Relaxed crystal structures

La2VN3 (Immm), relaxed in r2SCAN:
{"group": "Immm", "cell": {"a": 3.92, "b": 3.635, "c": 12.887}, "sites": [["La", "4i", 0, 0, 0.3548], ["V", "2a", 0, 0, 0], ["N", "4i", 0, 0, 0.1524], ["N", "2b", 0.5, 0, 0]]}

Li7V5S12 (P-1), relaxed in r2SCAN:
{"group": "P-1", "cell": {"a": 6.033, "b": 6.321, "c": 10.602, "alpha": 89.32, "beta": 88.69, "gamma": 71.27}, "sites": [["Li", "1a", 0, 0, 0], ["Li", "1e", 0.5, 0.5, 0], ["Li", "1f", 0.5, 0, 0.5], ["Li", "2i", 0.0153, 0.9921, 0.3375], ["Li", "2i", 0.489, 0.9937, 0.1585], ["V", "1g", 0, 0.5, 0.5], ["V", "2i", 0.0292, 0.499, 0.8335], ["V", "2i", 0.4972, 0.4916, 0.6777], ["S", "2i", 0.2259, 0.2713, 0.9995], ["S", "2i", 0.2385, 0.2786, 0.3317], ["S", "2i", 0.2474, 0.7428, 0.8205], ["S", "2i", 0.2482, 0.7232, 0.1735], ["S", "2i", 0.2497, 0.2636, 0.6651], ["S", "2i", 0.2629, 0.7199, 0.5007]]}

Li8V5S14 (P21/m), relaxed in r2SCAN:
{"group": "P2_1/m", "cell": {"a": 6.005, "b": 24.637, "c": 6.282, "beta": 108.39}, "sites": [["Li", "4f", 0.2284, 0.1742, 0.0041], ["Li", "4f", 0.2388, 0.604, 0.9936], ["Li", "4f", 0.2503, 0.104, 0.4951], ["Li", "4f", 0.2511, 0.0389, 0.002], ["V", "2e", 0.2627, 0.25, 0.47], ["V", "4f", 0.249, 0.5412, 0.4977], ["V", "4f", 0.2716, 0.686, 0.493], ["S", "2e", 0.0044, 0.25, 0.7146], ["S", "2e", 0.5069, 0.25, 0.2435], ["S", "4f", 0.0119, 0.1819, 0.286], ["S", "4f", 0.0121, 0.5289, 0.7297], ["S", "4f", 0.0313, 0.6111, 0.2745], ["S", "4f", 0.4677, 0.6111, 0.7321], ["S", "4f", 0.4905, 0.5303, 0.2743], ["S", "4f", 0.4929, 0.6847, 0.2695]]}

Mg2ScV3N6 (C2/m), relaxed in r2SCAN:
{"group": "C2/m", "cell": {"a": 5.132, "b": 8.879, "c": 5.27, "beta": 109.18}, "sites": [["Mg", "4g", 0, 0.3348, 0], ["Sc", "2a", 0, 0, 0], ["V", "2d", 0, 0.5, 0.5], ["V", "4h", 0, 0.1748, 0.5], ["N", "4i", 0.2453, 0, 0.7278], ["N", "8j", 0.2596, 0.1683, 0.2662]]}

Sc2VN3 (P-3m1), relaxed in r2SCAN:
{"group": "P-3m1", "cell": {"a": 3.093, "c": 7.556}, "sites": [["V", "1a", 0, 0, 0], ["Sc", "2d", "1/3", "2/3", 0.3264], ["N", "2d", "1/3", "2/3", 0.8458], ["N", "1b", 0, 0, 0.5]]}

MgHfVN3 (P21/m), relaxed in r2SCAN:
{"group": "P2_1/m", "cell": {"a": 5.298, "b": 3.102, "c": 7.527, "beta": 89.67}, "sites": [["V", "2e", 0.2691, 0.25, -0.0079], ["Mg", "2e", 0.5831, 0.25, 0.3376], ["Hf", "2e", 0.9161, 0.25, 0.6789], ["N", "2e", 0.9154, 0.25, 0.1571], ["N", "2e", 0.2402, 0.25, 0.4946], ["N", "2e", 0.5775, 0.25, 0.8428]]}

YScVN3 (P3m1), relaxed in r2SCAN:
{"group": "P3m1", "cell": {"a": 3.194, "c": 7.784}, "sites": [["V", "1a", 0, 0, 0], ["Sc", "1b", "1/3", "2/3", 0.3124], ["Y", "1c", "2/3", "1/3", 0.667], ["N", "1c", "2/3", "1/3", 0.1488], ["N", "1a", 0, 0, 0.4788], ["N", "1b", "1/3", "2/3", 0.855]]}

Sc2VN3 (C2/m), relaxed in r2SCAN:
{"group": "C2/m", "cell": {"a": 5.385, "b": 9.229, "c": 5.367, "beta": 109.84}, "sites": [["V", "4g", 0, 0.3391, 0], ["Sc", "2a", 0, 0, 0], ["Sc", "2d", 0, 0.5, 0.5], ["Sc", "4h", 0, 0.1683, 0.5], ["N", "4i", 0.2621, 0, 0.7625], ["N", "8j", 0.2489, 0.1699, 0.2427]]}

MgHfVN3 (C2/m), relaxed in r2SCAN:
{"group": "C2/m", "cell": {"a": 5.302, "b": 9.352, "c": 5.277, "beta": 109.02}, "sites": [["V", "4g", 0, 0.3347, 0], ["Mg", "2a", 0, 0, 0], ["Mg", "2d", 0, 0.5, 0.5], ["Hf", "4h", 0, 0.1651, 0.5], ["N", "4i", 0.2546, 0, 0.7544], ["N", "8j", 0.2505, 0.1711, 0.2441]]}

Sc2VN3 (C2/m), relaxed in r2SCAN:
{"group": "C2/m", "cell": {"a": 15.994, "b": 3.101, "c": 5.36, "beta": 109.28}, "sites": [["V", "4i", 0.3289, 0, 0.0041], ["Sc", "2a", 0, 0, 0], ["Sc", "2d", 0, 0.5, 0.5], ["Sc", "4i", 0.1678, 0, 0.5014], ["N", "4i", 0.0873, 0, 0.7568], ["N", "4i", 0.4142, 0, 0.7528], ["N", "4i", 0.7506, 0, 0.7657]]}

Sc2VN3 (Immm), relaxed in r2SCAN:
{"group": "Immm", "cell": {"a": 3.075, "b": 9.274, "c": 4.408}, "sites": [["V", "2a", 0, 0, 0], ["Sc", "4g", 0, 0.3345, 0], ["N", "2c", 0.5, 0.5, 0], ["N", "4h", 0, 0.3405, 0.5]]}

Sc2VN3 (Immm), relaxed in PBEsol:
{"group": "Immm", "cell": {"a": 3.046, "b": 9.175, "c": 4.338}, "sites": [["V", "2a", 0, 0, 0], ["Sc", "4g", 0, 0.3335, 0], ["N", "2c", 0.5, 0.5, 0], ["N", "4h", 0, 0.3423, 0.5]]}

Na2Hf4V3N9 (C2/m), relaxed in r2SCAN:
{"group": "C2/m", "cell": {"a": 5.373, "b": 9.489, "c": 7.613, "beta": 89.49}, "sites": [["V", "2a", 0, 0, 0], ["V", "4g", 0, 0.3398, 0], ["Na", "4i", 0.3411, 0, 0.3278], ["Hf", "8j", 0.3353, 0.3351, 0.3253], ["N", "4i", 0.6836, 0, 0.1517], ["N", "8j", 0.6604, 0.3251, 0.1527], ["N", "2c", 0, 0, 0.5], ["N", "4h", 0, 0.3128, 0.5]]}

Li2Hf4V3N9 (C2/m), relaxed in r2SCAN:
{"group": "C2/m", "cell": {"a": 5.3, "b": 9.278, "c": 7.52, "beta": 89.36}, "sites": [["V", "2a", 0, 0, 0], ["V", "4g", 0, 0.3445, 0], ["Li", "4i", 0.3326, 0, 0.337], ["Hf", "8j", 0.3304, 0.3356, 0.3254], ["N", "4i", 0.665, 0, 0.1583], ["N", "8j", 0.6632, 0.3317, 0.1527], ["N", "2c", 0, 0, 0.5], ["N", "4h", 0, 0.3204, 0.5]]}
